Relaxed structures: Cmcm V2B3(010) on P4/nmm LaCuOSe(100)

4 cells of V2B3(010) on 1 of LaCuOSe(100), with [101] along [010]; the film is strained by +3.4% and −4.6% in the plane and +0.5% along its normal. The learned potential PET-MAD placed the film on the substrate, for up to three pairs of terminations. DFT then relaxed up to 6 Å on each side of the interface, with the rest of the substrate held and the rest of the film rigid, and the same atoms of each slab alone.

The interface (48 B, 9 Cu, 9 La, 9 O, 9 Se and 32 V atoms), relaxed in r2SCAN+rVV10:
116
Lattice="4.0426 0 0 0 8.7482 0 0 0 48" pbc="T T F"
O 0.002 3.959 6.615
Se 2.026 7.376 6.551
La 2.023 2.94 6.794
Cu 0.007 8.452 7.143
La 0.001 5.516 8.481
O 2.022 4.322 8.58
Cu 2.028 8.581 8.738
Se 0.005 1.455 8.787
O 0.001 4.395 10.63
La 2.022 3.161 10.709
Se 2.024 7.193 10.712
Cu 0.005 8.653 10.731
Cu 2.021 0 12.693
Se 0 1.47 12.693
O 2.021 4.374 12.693
La 0 5.61 12.693
Cu 0 0 14.714
La 2.021 3.139 14.714
O 0 4.374 14.714
Se 2.021 7.278 14.714
Cu 2.021 0 16.736
Se 0 1.47 16.736
O 2.021 4.374 16.736
La 0 5.61 16.736
Cu 4.04 8.626 18.603
La 2.025 3.181 18.734
Se 2.021 7.194 18.718
O 0.004 4.381 18.804
Se 0.014 1.211 20.7
O 2.029 4.517 20.758
Cu 2.039 8.51 20.773
La 0.007 5.617 20.943
La 2.027 2.859 22.425
O 0.016 3.964 22.867
Se 2.025 7.455 23.045
Cu 4.031 0.747 23.315
V 0.009 3.106 24.819
V 2.005 0.744 24.91
V 2.008 5.305 24.931
V 0 7.369 24.875
B 2.023 3.023 25.449
B 4.028 0.845 25.53
B 4.034 5.239 25.568
B 2.018 7.397 25.699
B 1.007 1.948 26.416
B 3.019 4.114 26.426
B 1 6.292 26.504
B 3.045 8.506 26.489
V 3.023 1.938 27.321
V 1.005 4.111 27.32
V 3.025 6.299 27.376
V 1.01 8.506 27.361
B 1.006 1.942 28.186
B 3.026 4.111 28.191
B 1.006 6.301 28.23
B 3.031 8.506 28.221
B 4.04 0.855 29.073
B 2.017 3.026 29.067
B 4.037 5.2 29.077
B 2.018 7.406 29.083
V 2.017 0.842 29.941
V 4.039 3.029 29.941
V 2.017 5.216 29.941
V 4.039 7.403 29.941
B 4.038 0.843 30.806
B 2.017 3.03 30.806
B 4.038 5.217 30.806
B 2.017 7.404 30.806
B 1.006 1.937 31.74
B 3.027 4.124 31.74
B 1.006 6.311 31.74
B 3.027 8.498 31.74
V 3.028 1.935 32.428
V 1.007 4.122 32.428
V 3.028 6.309 32.428
V 1.007 8.496 32.428
V 1.006 1.935 34.062
V 3.027 4.122 34.062
V 1.006 6.309 34.062
V 3.027 8.496 34.062
B 3.027 1.935 34.75
B 1.006 4.123 34.75
B 3.027 6.31 34.75
B 1.006 8.497 34.75
B 2.017 0.842 35.685
B 4.038 3.029 35.685
B 2.017 5.216 35.685
B 4.038 7.403 35.685
V 4.038 0.842 36.55
V 2.017 3.029 36.55
V 4.038 5.216 36.55
V 2.017 7.403 36.55
B 2.017 0.843 37.417
B 4.038 3.03 37.417
B 2.017 5.217 37.417
B 4.038 7.404 37.417
B 3.028 1.936 38.273
B 1.007 4.123 38.273
B 3.028 6.31 38.273
B 1.007 8.497 38.273
V 1.007 1.936 39.105
V 3.028 4.123 39.105
V 1.007 6.31 39.105
V 3.028 8.498 39.105
B 3.028 1.935 40.011
B 1.007 4.122 40.011
B 3.028 6.309 40.011
B 1.007 8.496 40.011
B 2.018 0.841 40.962
B 4.039 3.028 40.962
B 2.018 5.215 40.962
B 4.039 7.402 40.962
V 4.04 0.842 41.513
V 2.018 3.029 41.513
V 4.04 5.216 41.513
V 2.018 7.403 41.513

The slab of P4/nmm LaCuOSe(100) alone (9 Cu, 9 La, 9 O and 9 Se atoms), relaxed in r2SCAN+rVV10:
36
Lattice="4.0426 0 0 0 8.7482 0 0 0 30.24" pbc="T T F"
O 0.002 3.959 7.019
Se 2.026 7.376 6.956
La 2.023 2.94 7.198
Cu 0.007 8.452 7.548
La 0.001 5.516 8.886
O 2.022 4.322 8.985
Cu 2.028 8.581 9.143
Se 0.005 1.455 9.192
O 0.001 4.395 11.034
La 2.022 3.161 11.114
Se 2.024 7.193 11.117
Cu 0.005 8.653 11.136
Cu 2.021 0 13.098
Se 0 1.47 13.098
O 2.021 4.374 13.098
La 0 5.61 13.098
Cu 0 0 15.119
La 2.021 3.139 15.119
O 0 4.374 15.119
Se 2.021 7.278 15.119
Cu 2.021 0 17.14
Se 0 1.47 17.14
O 2.021 4.374 17.14
La 0 5.61 17.14
La 2.021 3.161 19.141
Se 2.021 7.199 19.113
Cu 0.001 8.657 19.114
O 0 4.404 19.225
Se 4.042 1.501 21.027
Cu 2.021 8.566 21.073
O 2.021 4.304 21.29
La 0 5.505 21.387
Cu 0 8.468 22.62
La 2.021 2.905 23.064
O 0 3.915 23.272
Se 2.021 7.459 23.283

The strained slab of Cmcm V2B3(010) alone (48 B and 32 V atoms), relaxed in r2SCAN+rVV10:
80
Lattice="4.0426 0 0 0 8.7482 0 0 0 30.24" pbc="T T F"
V 2.028 0.871 6.807
V 0.006 3.058 6.807
V 2.028 5.245 6.807
V 0.006 7.432 6.807
B 0.006 0.871 7.395
B 2.028 3.058 7.395
B 0.006 5.245 7.395
B 2.028 7.432 7.395
B 1.017 1.964 8.329
B 3.038 4.151 8.329
B 1.017 6.338 8.329
B 3.038 8.525 8.329
V 3.038 1.964 9.224
V 1.017 4.151 9.224
V 3.038 6.338 9.224
V 1.017 8.525 9.224
B 1.017 1.964 10.08
B 3.038 4.151 10.08
B 1.017 6.338 10.08
B 3.038 8.525 10.08
B 0.006 0.871 10.945
B 2.028 3.058 10.945
B 0.006 5.245 10.945
B 2.028 7.432 10.945
V 2.028 0.871 11.813
V 0.006 3.058 11.813
V 2.028 5.245 11.813
V 0.006 7.432 11.813
B 0.006 0.871 12.678
B 2.027 3.058 12.678
B 0.006 5.245 12.678
B 2.027 7.432 12.678
B 1.016 1.965 13.612
B 3.038 4.152 13.612
B 1.016 6.339 13.612
B 3.038 8.526 13.612
V 3.038 1.964 14.3
V 1.017 4.151 14.3
V 3.038 6.338 14.3
V 1.017 8.525 14.3
V 1.016 1.964 15.934
V 3.038 4.151 15.934
V 1.016 6.338 15.934
V 3.038 8.525 15.934
B 3.038 1.964 16.622
B 1.016 4.151 16.622
B 3.038 6.338 16.622
B 1.016 8.525 16.622
B 2.027 0.87 17.556
B 0.006 3.057 17.556
B 2.027 5.244 17.556
B 0.006 7.431 17.556
V 0.006 0.87 18.421
V 2.027 3.057 18.421
V 0.006 5.244 18.421
V 2.027 7.431 18.421
B 2.027 0.871 19.288
B 0.006 3.058 19.288
B 2.027 5.245 19.288
B 0.006 7.432 19.288
B 3.038 1.964 20.145
B 1.017 4.152 20.145
B 3.038 6.339 20.145
B 1.017 8.526 20.145
V 1.017 1.965 20.976
V 3.038 4.152 20.976
V 1.017 6.339 20.976
V 3.038 8.526 20.976
B 3.038 1.964 21.883
B 1.017 4.151 21.883
B 3.038 6.338 21.883
B 1.017 8.525 21.883
B 2.028 0.869 22.834
B 0.007 3.056 22.834
B 2.028 5.243 22.834
B 0.007 7.43 22.834
V 0.007 0.87 23.385
V 2.029 3.057 23.385
V 0.007 5.244 23.385
V 2.029 7.431 23.385
